Relaxed structures from a DFT study of interstitial H near the interface of amorphous Al2O3 on amorphous InGaZn4O7

They can include metastable forms and reference structures, such as a clean host or a free molecule. Learned potentials proposed many of the starting structures, and made any amorphous part.

A periodic cell (Al52Ga11HIn11O155Zn44, charge -1), relaxed in r2SCAN:
274
Lattice="11 0 0 0 11 0 0 0 25.5228" pbc="T T T"
O 2.224 0.306 0.002
Al 3.646 1.363 0.007
Zn 3.56 4.375 0.002
Zn 0.607 1.328 0.163
O 5.537 3.891 0.178
O 8.578 7.737 0.196
Zn 10.539 7.874 0.305
Al 10.735 4.546 0.363
Zn 2.286 6.963 0.398
Zn 5.133 8.63 0.356
Ga 6.667 0.478 0.511
O 7.017 9.706 0.582
In 7.589 5.803 0.675
O 3.263 8.842 0.801
Zn 8.647 2.295 1.413
O 3.027 5.57 1.436
O 6.041 7.18 1.431
O 3.981 1.867 1.683
O 10.454 1.546 1.824
O 6.897 1.35 2.121
O 7.784 3.968 2.079
O 0.932 7.588 2.098
In 7.778 8.444 2.119
O 10.884 4.451 2.162
In 5.721 3.182 2.259
Zn 4.49 6.5 2.369
Zn 1.389 5.684 2.576
O 8.728 6.596 2.601
Zn 2.406 8.882 2.621
Zn 10.735 10.879 2.761
Ga 3.079 0.942 3.019
O 9.566 9.353 2.965
O 1.697 10.664 3.041
Zn 0.356 2.751 3.167
O 4.9 4.864 3.326
Zn 10.51 7.654 3.487
In 8.973 4.8 3.646
O 3.831 7.884 3.628
O 6.98 9.569 3.659
Zn 6.333 0.605 3.844
O 2.188 2.409 3.802
O 4.421 10.972 3.812
O 5.504 2.498 4.38
Zn 5.298 8.931 4.439
O 1.978 5.444 4.452
Ga 8.681 10.005 4.606
O 10.225 3.346 4.718
In 3.458 3.826 4.651
O 10.311 0.161 4.783
Zn 5.763 5.742 4.832
O 0.952 8.368 4.841
O 9.983 6.297 5.055
Zn 2.632 7.284 5.072
Zn 1.072 10.323 5.129
O 7.588 5.001 5.279
O 7.694 0.429 5.354
O 6.377 7.371 5.578
Zn 4.311 0.51 5.687
In 0.405 4.811 5.753
O 8.94 8.637 5.821
Zn 9.457 1.57 5.905
Ga 8.155 6.849 5.914
O 4.664 4.651 6.092
O 2.455 0.219 6.173
In 6.468 3.228 6.171
O 5.084 9.747 6.196
In 10.787 7.943 6.582
O 1.853 3.56 6.659
O 3.282 7.709 6.835
Zn 6.664 10.788 6.9
O 5.411 1.447 7.032
Zn 1.538 1.631 7.01
O 8.218 2.459 7.138
Zn 5.372 8.145 7.247
O 0.596 6.154 7.434
Zn 2.832 9.583 7.398
O 0.804 9.457 7.506
O 10.725 1.475 7.589
O 8.743 6.864 7.741
Zn 4.693 5.109 7.974
O 6.264 4.029 8.203
Zn 2.363 6.784 8.23
O 6.769 9.602 8.42
Zn 9.719 2.863 8.535
Ga 1.994 3.817 8.519
O 5.602 6.748 8.541
Zn 4.249 1.17 8.564
Zn 0.063 10.829 8.624
Zn 7.001 2.334 8.775
Zn 7.313 5.618 8.838
O 2.573 2.095 8.881
Zn 10.257 5.718 8.936
O 3.865 10.283 8.912
O 3.131 5.108 9.123
In 8.363 8.492 9.143
O 8.804 4.465 9.339
O 0.411 3.994 9.409
O 9.524 10.134 9.676
O 5.694 1.389 9.924
O 2.381 7.699 9.869
O 8.567 2.038 10.058
Zn 5.701 10.216 10.062
O 1.169 10.958 10.249
O 10.437 7.134 10.251
O 7.534 7.071 10.419
Zn 5.53 7.266 10.402
In 2.847 9.596 10.674
Ga 8.565 0.366 10.801
In 2.14 1.689 10.972
Ga 8.419 3.674 11.095
Ga 1.081 7.248 11.057
Zn 3.464 5.107 11.217
O 4.768 8.834 11.242
O 6.596 3.9 11.336
O 7.182 10.353 11.327
Ga 5.399 2.471 11.375
Zn 0.41 4.391 11.37
Zn 10.785 9.973 11.396
O 3.694 3.181 11.487
Zn 8.976 6.941 11.736
O 3.485 0.302 11.796
O 9.606 4.925 11.835
O 1.702 5.755 12.045
O 4.933 6.135 11.95
O 1.196 8.804 12.033
O 9.777 0.419 12.169
O 0.712 2.65 12.152
O 9.399 8.652 12.629
Zn 6.456 5.285 12.777
O 8.434 2.63 12.867
Zn 4.726 7.848 12.981
Zn 7.736 9.585 13.007
O 5.614 1.618 13.109
Ga 10.165 1.977 13.122
Al 4.108 0.518 13.401
O 7.994 6.227 13.583
Zn 0.009 8.584 13.677
Zn 9.66 5.276 13.787
O 3.006 7.517 13.887
Al 1.999 6.052 14.041
Ga 7.09 2.402 14.098
Zn 1.549 2.669 14.139
Zn 4.282 3.244 14.079
O 6.354 8.357 14.058
O 2.688 4.396 14.235
O 0.209 6.669 14.201
O 3.166 1.639 14.268
O 6.155 4.051 14.332
O 4.215 9.974 14.327
O 0.173 1.235 14.416
O 10.504 3.714 14.388
O 7.189 10.684 14.569
O 1.227 9.624 14.821
Al 7.548 7.31 14.941
Al 2.845 8.909 14.954
Al 5.788 9.778 15.234
Al 0.335 10.979 15.55
O 7.802 1.902 15.748
O 9.031 7.792 15.821
O 9.675 10.389 15.916
Al 8.11 0.186 15.96
O 4.263 5.636 16.041
O 1.776 5.981 15.98
Al 0.16 6.725 16.028
Al 10.751 3.763 16.105
Al 5.851 4.777 16.052
O 6.649 6.408 16.11
O 4.551 3.212 16.154
Al 2.91 4.388 16.185
O 1.458 3.204 16.269
O 5.321 0.155 16.546
O 10.118 5.412 16.565
O 3.145 8.417 16.602
O 6.417 8.925 16.665
O 7.382 4.179 16.982
Al 9.694 8.95 16.963
O 0.812 0.527 17.073
Al 4.804 1.764 17.12
O 0.303 8.191 17.053
O 9.775 2.968 17.276
Al 7.898 2.517 17.514
Al 3.45 6.422 17.454
Al 1.581 1.956 17.563
Al 8.632 5.284 17.564
O 7.729 0.068 17.715
Al 6.374 7.429 17.711
O 3.25 1.478 17.929
Al 1.885 8.638 17.855
O 2.969 4.678 17.98
Al 6.086 10.242 17.974
O 6.139 2.341 18.192
O 4.996 6.522 18.415
O 7.757 6.548 18.395
O 2.38 7.179 18.643
O 9.478 9.48 18.65
O 2.188 10.03 18.847
O 1.031 2.875 18.954
O 5.949 8.787 19.026
O 8.739 1.947 19.104
Al 10.172 3.085 19.127
Al 8.948 0.181 19.243
O 9.267 4.717 19.204
O 5.101 0.123 19.323
Al 3.332 0.312 19.266
Al 2.442 4.119 19.599
Al 5.726 3.078 19.735
O 6.443 4.701 20.025
O 3.955 3.082 20.05
O 1.123 5.26 20.108
Al 8.032 5.732 20.102
Al 5.144 5.912 20.065
O 0.643 8.402 20.093
Al 9.892 8.517 20.073
O 10.67 0.331 20.271
Al 1.995 6.931 20.357
O 8.689 7.35 20.449
Al 1.142 10.141 20.435
O 3.544 5.57 20.637
Al 5.056 8.624 20.557
O 7.781 10.792 20.56
O 2.447 0.412 20.787
Al 6.122 0.352 20.883
O 10.423 3.161 20.955
O 3.324 8.327 20.966
O 5.903 2.067 21.156
Al 10.805 4.907 21.221
O 5.862 7.118 21.168
H 10.58 6.521 21.321
Al 10.736 1.561 21.648
O 9.641 9.227 21.704
O 5.332 9.961 21.652
Al 4.141 2.687 21.876
O 8.608 5.413 21.934
O 2.515 3.602 22.075
O 1.867 6.671 22.165
Al 9.143 7.233 22.183
Al 8.455 10.491 22.231
O 1.021 10.022 22.364
O 9.255 1.146 22.526
Al 3.325 5.287 22.501
Al 2.363 0.316 22.571
O 3.985 1.12 22.777
O 4.839 4.113 22.802
Al 3.006 8.052 22.755
O 1.055 1.614 22.902
O 6.859 0.318 22.983
O 7.718 7.838 23.024
O 10.857 4.721 23.052
Al 6.023 7.192 23.07
O 4.256 6.815 23.166
O 7.602 3.367 23.436
Al 9.005 4.53 23.407
O 10.447 7.505 23.442
Al 10.647 9.325 23.377
Al 5.084 10.569 23.371
O 3.304 9.822 23.504
Al 7.916 1.644 23.557
Al 1.627 3.294 23.655
Al 0.868 6.328 23.673
O 8.971 9.95 23.914
Al 6.088 4.202 24.015
O 2.299 5.088 24.061
O 5.822 8.846 24.073
O 6.623 5.853 24.203
O 1.986 7.854 24.267
Al 7.732 8.848 24.537
O 2.998 2.733 24.736
Al 2.169 9.56 25.017
O 5.08 0.41 25.082
O 0.426 3.138 25.104
O 0.339 9.569 25.093
O 9.109 4.711 25.184
O 8.038 1.456 25.285
O 0.404 6.109 25.465

A periodic cell (Al52Ga11HIn11O155Zn44, net moment 1 μB), relaxed in r2SCAN:
274
Lattice="11 0 0 0 11 0 0 0 25.5228" pbc="T T T"
Al 3.619 1.352 0.053
Zn 3.57 4.401 0.052
Zn 0.554 1.331 0.216
O 5.526 3.908 0.175
O 8.558 7.747 0.169
Al 10.684 4.582 0.362
Zn 2.241 6.971 0.385
Zn 5.083 8.632 0.383
Ga 6.642 0.497 0.52
Zn 10.511 7.905 0.453
O 7.003 9.727 0.584
In 7.553 5.808 0.668
O 3.203 8.841 0.794
Zn 8.618 2.297 1.434
O 2.988 5.602 1.447
O 6.005 7.194 1.429
O 3.956 1.868 1.711
O 10.423 1.551 1.842
O 6.873 1.36 2.127
O 7.761 3.976 2.072
O 0.871 7.6 2.097
In 7.747 8.445 2.122
O 10.852 4.472 2.152
In 5.702 3.192 2.281
Zn 4.46 6.515 2.391
Zn 1.355 5.699 2.595
O 8.688 6.592 2.564
Zn 2.363 8.894 2.64
Zn 10.73 10.887 2.809
O 9.543 9.358 2.952
O 1.677 10.675 3.036
Ga 3.051 0.946 3.06
Zn 0.336 2.771 3.173
O 4.87 4.872 3.329
Zn 10.485 7.679 3.539
In 8.949 4.813 3.644
O 3.795 7.903 3.629
O 6.952 9.576 3.653
O 2.163 2.428 3.809
O 4.407 10.975 3.824
Zn 6.313 0.615 3.855
O 5.488 2.506 4.388
Zn 5.267 8.947 4.447
O 1.956 5.455 4.455
Ga 8.649 10.009 4.601
O 10.204 3.355 4.713
In 3.431 3.834 4.677
O 10.286 0.156 4.796
Zn 5.74 5.747 4.838
O 0.925 8.362 4.854
O 9.962 6.29 5.039
Zn 2.609 7.293 5.085
O 7.567 5.011 5.278
Zn 1.011 10.305 5.253
O 7.672 0.432 5.354
O 6.355 7.38 5.571
Zn 4.311 0.525 5.7
In 0.385 4.811 5.757
O 8.928 8.628 5.788
Zn 9.444 1.571 5.911
Ga 8.13 6.856 5.913
O 4.655 4.656 6.101
O 2.458 0.238 6.176
In 6.462 3.234 6.179
O 5.07 9.756 6.21
In 10.753 7.929 6.611
O 1.854 3.572 6.657
O 3.275 7.72 6.838
Zn 6.657 10.793 6.913
O 5.413 1.455 7.04
Zn 1.544 1.645 7.021
O 8.216 2.465 7.136
Zn 5.37 8.151 7.252
O 0.595 6.15 7.434
O 0.782 9.508 7.429
Zn 2.847 9.596 7.402
O 10.729 1.481 7.586
O 8.763 6.887 7.729
Zn 4.698 5.111 7.982
O 6.266 4.031 8.209
Zn 2.367 6.783 8.228
O 6.772 9.601 8.425
Zn 9.725 2.863 8.533
Ga 1.999 3.824 8.521
O 5.611 6.751 8.535
Zn 4.254 1.173 8.573
Zn 0.07 10.838 8.631
Zn 7.01 2.337 8.78
Zn 7.318 5.616 8.847
O 2.583 2.107 8.889
Zn 10.267 5.709 8.949
O 3.866 10.289 8.922
O 3.134 5.115 9.129
In 8.367 8.498 9.158
O 8.811 4.463 9.331
O 0.419 3.993 9.414
O 9.537 10.134 9.679
O 2.364 7.725 9.85
O 5.707 1.381 9.926
O 8.581 2.033 10.056
Zn 5.711 10.219 10.07
O 10.441 7.141 10.241
O 1.178 10.957 10.251
O 7.54 7.06 10.414
Zn 5.535 7.27 10.393
In 2.856 9.598 10.69
Ga 8.58 0.365 10.808
In 2.155 1.687 10.977
Ga 8.44 3.666 11.093
Ga 1.083 7.257 11.053
Zn 3.48 5.101 11.21
O 4.779 8.833 11.243
O 6.615 3.892 11.324
O 7.197 10.349 11.334
Ga 5.422 2.463 11.376
Zn 0.435 4.381 11.375
Zn 10.798 9.969 11.41
O 3.72 3.179 11.513
Zn 8.988 6.931 11.724
O 3.496 0.305 11.81
O 9.629 4.92 11.822
O 4.947 6.132 11.937
O 1.721 5.76 12.03
O 1.201 8.798 12.049
O 9.789 0.415 12.179
O 0.739 2.646 12.169
O 9.407 8.643 12.613
Zn 6.473 5.283 12.748
O 8.454 2.627 12.864
Zn 4.752 7.838 12.976
Zn 7.763 9.589 13.015
O 5.64 1.62 13.118
Ga 10.185 1.972 13.134
Al 4.128 0.524 13.411
O 8.008 6.206 13.564
Zn 10.988 8.566 13.704
Zn 9.685 5.267 13.771
O 3.028 7.524 13.868
Zn 4.309 3.257 14.031
Al 2.019 6.064 14.002
Ga 7.117 2.411 14.101
O 6.359 8.32 14.094
Zn 1.57 2.657 14.154
O 2.725 4.42 14.22
O 0.24 6.636 14.193
O 3.199 1.652 14.288
O 6.19 4.065 14.322
O 4.239 9.976 14.327
O 0.184 1.222 14.433
O 10.513 3.7 14.382
O 7.221 10.647 14.594
O 1.238 9.609 14.827
Al 7.61 7.301 14.915
Al 2.862 8.913 14.93
Al 5.805 9.761 15.24
Al 0.351 10.965 15.57
O 9.14 7.838 15.66
O 7.804 1.889 15.754
Al 8.141 0.178 15.977
Al 5.902 4.777 16.037
O 4.358 5.697 15.999
O 1.833 6.019 15.982
Al 0.178 6.714 16.023
O 9.704 10.388 15.991
O 4.579 3.245 16.135
Al 10.745 3.751 16.1
Al 2.966 4.428 16.127
O 1.485 3.249 16.248
O 6.862 6.385 16.213
O 5.32 0.158 16.549
O 10.097 5.405 16.556
O 3.196 8.417 16.584
O 6.419 8.922 16.691
O 7.383 4.145 16.982
O 0.346 8.191 17.046
Al 9.703 8.892 16.991
O 0.913 0.525 17.06
Al 4.82 1.784 17.088
O 9.835 2.865 17.254
Al 3.474 6.491 17.381
Al 1.609 1.994 17.527
Al 7.937 2.507 17.527
Al 8.549 5.345 17.523
O 7.727 0.073 17.733
Al 6.364 7.469 17.756
Al 1.922 8.663 17.818
O 3.279 1.536 17.941
O 3.054 4.724 17.916
H 8.91 7.444 18.005
Al 6.085 10.269 17.978
O 6.141 2.336 18.197
O 4.999 6.549 18.417
O 7.684 6.545 18.581
O 2.409 7.204 18.624
O 9.537 9.533 18.683
O 2.214 10.035 18.849
O 1.083 2.944 18.921
O 8.763 1.944 19.128
Al 10.192 3.093 19.11
O 9.182 4.612 19.095
O 5.959 8.82 19.054
O 5.087 0.134 19.335
Al 8.947 0.184 19.256
Al 3.326 0.345 19.256
Al 2.497 4.187 19.473
Al 5.724 3.094 19.716
O 3.928 3.109 20.101
O 6.447 4.688 20.062
O 1.129 5.298 20.075
Al 5.181 5.935 20.068
Al 9.991 8.534 20.057
Al 8.171 5.601 20.186
O 0.715 8.41 20.167
O 10.686 0.289 20.289
Al 2.017 6.969 20.334
O 9.251 7.046 20.443
Al 1.177 10.151 20.433
O 3.564 5.583 20.634
Al 5.033 8.65 20.565
O 7.755 10.817 20.564
O 2.452 0.424 20.801
Al 6.102 0.351 20.874
O 10.525 3.052 20.954
O 3.304 8.342 20.981
O 5.893 2.075 21.15
O 5.851 7.16 21.179
Al 0.578 4.37 21.439
Al 10.741 1.454 21.688
O 9.529 9.205 21.656
O 5.301 9.982 21.668
Al 4.24 2.638 21.849
O 8.402 5.546 22.032
O 2.194 3.76 22.057
O 1.83 6.639 22.147
Al 9.024 7.314 22.187
Al 8.407 10.496 22.237
O 0.959 10.066 22.376
O 9.231 1.142 22.54
Al 3.286 5.341 22.512
Al 2.349 0.322 22.593
O 3.959 1.152 22.781
O 4.713 4.089 22.816
Al 2.969 8.076 22.755
O 1.066 1.624 22.95
O 6.833 0.33 23.002
O 10.799 4.807 22.986
O 7.627 7.947 23.002
Al 5.97 7.226 23.081
O 4.209 6.835 23.161
O 10.434 7.492 23.272
O 7.553 3.386 23.403
Al 8.966 4.579 23.358
Al 10.615 9.312 23.382
Al 5.067 10.567 23.395
O 3.26 9.847 23.5
Al 7.893 1.667 23.564
Al 0.821 6.36 23.671
Al 1.647 3.271 23.791
O 8.961 9.95 23.905
Al 6.038 4.224 24
O 2.283 5.096 24.1
O 5.753 8.868 24.102
O 6.54 5.886 24.2
O 1.938 7.865 24.237
Al 7.697 8.888 24.56
O 3.03 2.744 24.768
Al 2.119 9.57 25.022
O 5.047 0.414 25.094
O 0.402 3.162 25.128
O 9.074 4.729 25.14
O 0.294 9.536 25.099
O 8.012 1.479 25.288
O 0.339 6.15 25.439
O 2.174 0.324 25.511

A periodic cell (Al52Ga11HIn11O155Zn44, charge +1), relaxed in r2SCAN:
274
Lattice="11 0 0 0 11 0 0 0 25.5228" pbc="T T T"
Al 3.619 1.385 0.003
Zn 3.542 4.363 0.002
Zn 0.617 1.397 0.204
O 5.536 3.908 0.177
O 8.581 7.726 0.194
Al 10.772 4.572 0.411
Zn 2.261 6.989 0.417
Zn 10.541 7.872 0.431
Zn 5.109 8.653 0.402
Ga 6.649 0.492 0.524
O 7.004 9.716 0.601
In 7.579 5.801 0.721
O 3.231 8.856 0.811
Zn 8.633 2.318 1.436
O 3.017 5.577 1.421
O 6.034 7.189 1.441
O 3.936 1.908 1.674
O 10.447 1.58 1.843
O 6.87 1.374 2.127
O 7.76 3.983 2.113
O 0.904 7.59 2.087
In 7.77 8.451 2.141
O 10.909 4.482 2.193
In 5.689 3.193 2.277
Zn 4.478 6.503 2.376
Zn 1.413 5.7 2.615
O 8.732 6.607 2.607
Zn 2.378 8.903 2.651
Zn 10.726 10.909 2.794
Ga 3.063 0.961 3.026
O 9.559 9.367 2.976
O 1.682 10.689 3.041
Zn 0.354 2.775 3.2
O 4.891 4.877 3.342
Zn 10.503 7.671 3.512
O 3.814 7.891 3.625
In 8.962 4.818 3.676
O 6.971 9.57 3.682
Zn 6.344 0.596 3.834
O 2.184 2.431 3.819
O 4.425 10.974 3.773
O 5.446 2.489 4.419
Zn 5.256 8.973 4.438
O 1.972 5.467 4.481
Ga 8.679 10.014 4.629
O 10.219 3.376 4.742
In 3.446 3.846 4.682
O 10.303 0.175 4.802
Zn 5.755 5.775 4.845
O 0.967 8.384 4.815
O 9.973 6.322 5.078
Zn 2.642 7.293 5.094
Zn 1.066 10.348 5.194
O 7.575 5.024 5.3
O 7.68 0.441 5.356
Zn 4.355 0.624 5.63
O 6.378 7.403 5.59
In 0.39 4.85 5.787
Zn 9.45 1.601 5.902
O 8.945 8.655 5.856
Ga 8.15 6.871 5.951
O 2.5 0.317 6.131
O 4.665 4.679 6.106
In 6.461 3.258 6.188
O 5 9.777 6.206
In 10.809 7.977 6.571
O 1.861 3.622 6.676
O 3.289 7.704 6.859
Zn 6.639 10.79 6.887
Zn 1.556 1.692 6.984
O 5.439 1.463 7.056
O 8.217 2.482 7.144
Zn 5.402 8.15 7.244
Zn 2.963 9.644 7.278
O 0.869 9.538 7.381
O 0.564 6.205 7.485
O 10.745 1.529 7.572
O 8.71 6.86 7.782
Zn 4.674 5.13 7.985
O 6.234 4.025 8.23
Zn 2.343 6.847 8.268
O 6.768 9.573 8.377
Zn 9.716 2.897 8.521
Ga 1.988 3.868 8.534
Zn 0.088 10.853 8.527
Zn 4.246 1.207 8.557
O 5.594 6.755 8.556
Zn 6.992 2.331 8.774
Zn 7.291 5.609 8.85
O 2.593 2.155 8.9
O 3.881 10.308 8.893
Zn 10.211 5.761 8.988
O 3.115 5.166 9.155
In 8.341 8.484 9.187
O 0.402 4.039 9.415
O 8.784 4.46 9.36
O 9.581 10.124 9.622
O 5.702 1.357 9.937
O 2.21 7.76 9.911
Zn 5.676 10.193 9.997
O 8.593 2.012 10.057
O 1.213 10.997 10.169
O 10.292 7.163 10.383
Zn 5.512 7.253 10.415
O 7.494 7.07 10.463
In 2.853 9.608 10.617
Ga 8.567 0.322 10.714
In 2.161 1.721 10.973
Ga 8.418 3.64 11.101
Ga 0.968 7.263 11.136
Zn 3.429 5.117 11.211
O 4.731 8.828 11.222
O 7.235 10.213 11.191
O 6.594 3.846 11.331
Zn 10.9 10.122 11.288
Ga 5.392 2.434 11.384
Zn 0.412 4.343 11.376
O 3.699 3.189 11.535
O 3.43 0.277 11.802
O 9.618 4.858 11.839
Zn 8.856 6.898 11.831
O 4.894 6.127 11.963
O 0.632 2.564 12.125
O 1.657 5.759 12.065
O 0.969 8.811 12.125
O 9.655 0.233 12.217
Zn 6.383 5.206 12.752
O 8.422 2.55 12.885
Zn 4.692 7.851 12.975
Zn 7.636 9.766 12.988
O 5.589 1.55 13.104
Ga 10.122 1.846 13.094
Al 4.038 0.528 13.407
O 8.957 8.369 13.357
O 7.955 6.044 13.542
Zn 10.849 8.604 13.746
Zn 9.689 5.192 13.761
O 2.968 7.542 13.875
Zn 4.219 3.253 14.04
Al 1.983 6.069 14.029
O 6.272 8.425 14.036
Ga 7.064 2.324 14.116
O 3.084 1.682 14.216
Zn 1.454 2.697 14.183
O 6.106 3.977 14.308
O 2.663 4.431 14.27
O 0.205 6.659 14.26
O 0.117 1.179 14.421
O 10.547 3.689 14.445
O 4.145 10.015 14.365
Al 7.7 7.468 14.614
O 7.14 10.75 14.623
O 1.165 9.598 14.884
Al 2.799 8.919 14.957
Al 5.725 9.81 15.243
Al 0.297 10.971 15.604
O 7.839 1.932 15.789
O 6.805 6.44 15.922
O 9.633 10.324 15.945
Al 8.093 0.207 16.021
Al 5.865 4.801 15.967
O 8.945 7.631 16.034
O 4.313 5.672 16.076
O 1.838 6.018 16.055
Al 0.221 6.703 16.075
O 4.504 3.239 16.152
Al 10.733 3.793 16.167
Al 2.936 4.395 16.215
O 1.455 3.247 16.316
O 5.295 0.217 16.572
O 10.095 5.437 16.581
O 3.138 8.421 16.606
O 6.278 8.949 16.685
Al 8.329 5.909 16.809
O 7.446 4.32 16.887
Al 9.672 8.918 17.021
O 0.788 0.575 17.108
Al 4.811 1.829 17.147
O 0.288 8.179 17.099
O 9.842 2.933 17.345
Al 3.421 6.452 17.448
Al 7.97 2.696 17.482
Al 1.581 2.003 17.597
O 7.706 10.993 17.749
Al 6.312 7.55 17.771
Al 1.888 8.67 17.84
O 3.251 1.525 17.963
O 2.954 4.715 18.042
Al 6.043 10.292 17.986
O 6.198 2.438 18.145
O 7.771 6.644 18.331
O 4.986 6.575 18.427
O 2.338 7.2 18.659
O 9.462 9.472 18.683
O 2.197 10.043 18.856
O 1.09 2.946 19.021
O 8.685 1.954 19.101
O 5.969 8.842 19.077
Al 8.883 0.182 19.247
Al 10.195 2.977 19.173
O 5.103 0.181 19.35
Al 3.333 0.34 19.275
H 0.494 5.483 19.313
O 9.524 4.654 19.543
Al 5.856 3.092 19.736
Al 2.554 4.085 19.694
Al 8.151 5.713 19.828
O 4.088 3.119 20.046
O 6.542 4.752 19.971
Al 5.171 5.908 20.057
Al 9.961 8.583 20.092
O 0.916 5.418 20.184
O 0.69 8.43 20.189
O 10.652 0.274 20.264
Al 2.076 7.087 20.398
O 9.092 7.136 20.41
Al 1.16 10.18 20.443
O 3.519 5.594 20.591
Al 5.086 8.638 20.597
O 7.764 10.8 20.595
O 2.447 0.434 20.799
Al 6.119 0.376 20.916
O 10.463 2.947 21.005
O 3.35 8.362 20.991
O 5.993 2.102 21.177
Al 10.441 4.688 21.2
O 5.869 7.117 21.171
Al 10.767 1.402 21.73
O 9.547 9.196 21.7
O 5.347 9.97 21.682
Al 4.209 2.701 21.866
O 2.533 3.632 21.948
O 8.84 5.435 22.012
O 1.889 6.679 22.14
Al 9.063 7.298 22.194
Al 8.413 10.48 22.274
O 0.952 10.106 22.373
Al 3.336 5.295 22.487
Al 2.385 0.342 22.595
O 9.267 1.082 22.596
O 4.029 1.129 22.739
O 4.861 4.14 22.784
Al 3.027 8.062 22.791
O 1.101 1.629 22.933
O 6.855 0.324 23.028
O 10.925 4.662 22.993
O 7.66 7.869 23.008
Al 6.001 7.185 23.099
O 4.256 6.805 23.157
O 10.5 7.455 23.237
O 7.643 3.389 23.449
Al 10.639 9.296 23.39
Al 5.087 10.58 23.398
Al 9.058 4.535 23.519
O 3.282 9.845 23.497
Al 7.927 1.654 23.583
Al 1.604 3.329 23.596
Al 0.894 6.312 23.643
O 8.965 9.896 23.931
Al 6.103 4.211 24.023
O 2.311 5.079 24.014
O 5.791 8.838 24.106
O 6.661 5.856 24.195
O 1.996 7.851 24.255
Al 7.704 8.845 24.577
O 3.013 2.742 24.665
Al 2.144 9.569 25.029
O 5.054 0.414 25.098
O 0.45 3.185 25.106
O 0.321 9.5 25.092
O 8.027 1.469 25.308
O 9.132 4.71 25.264
O 0.392 6.131 25.416
O 2.191 0.324 25.504
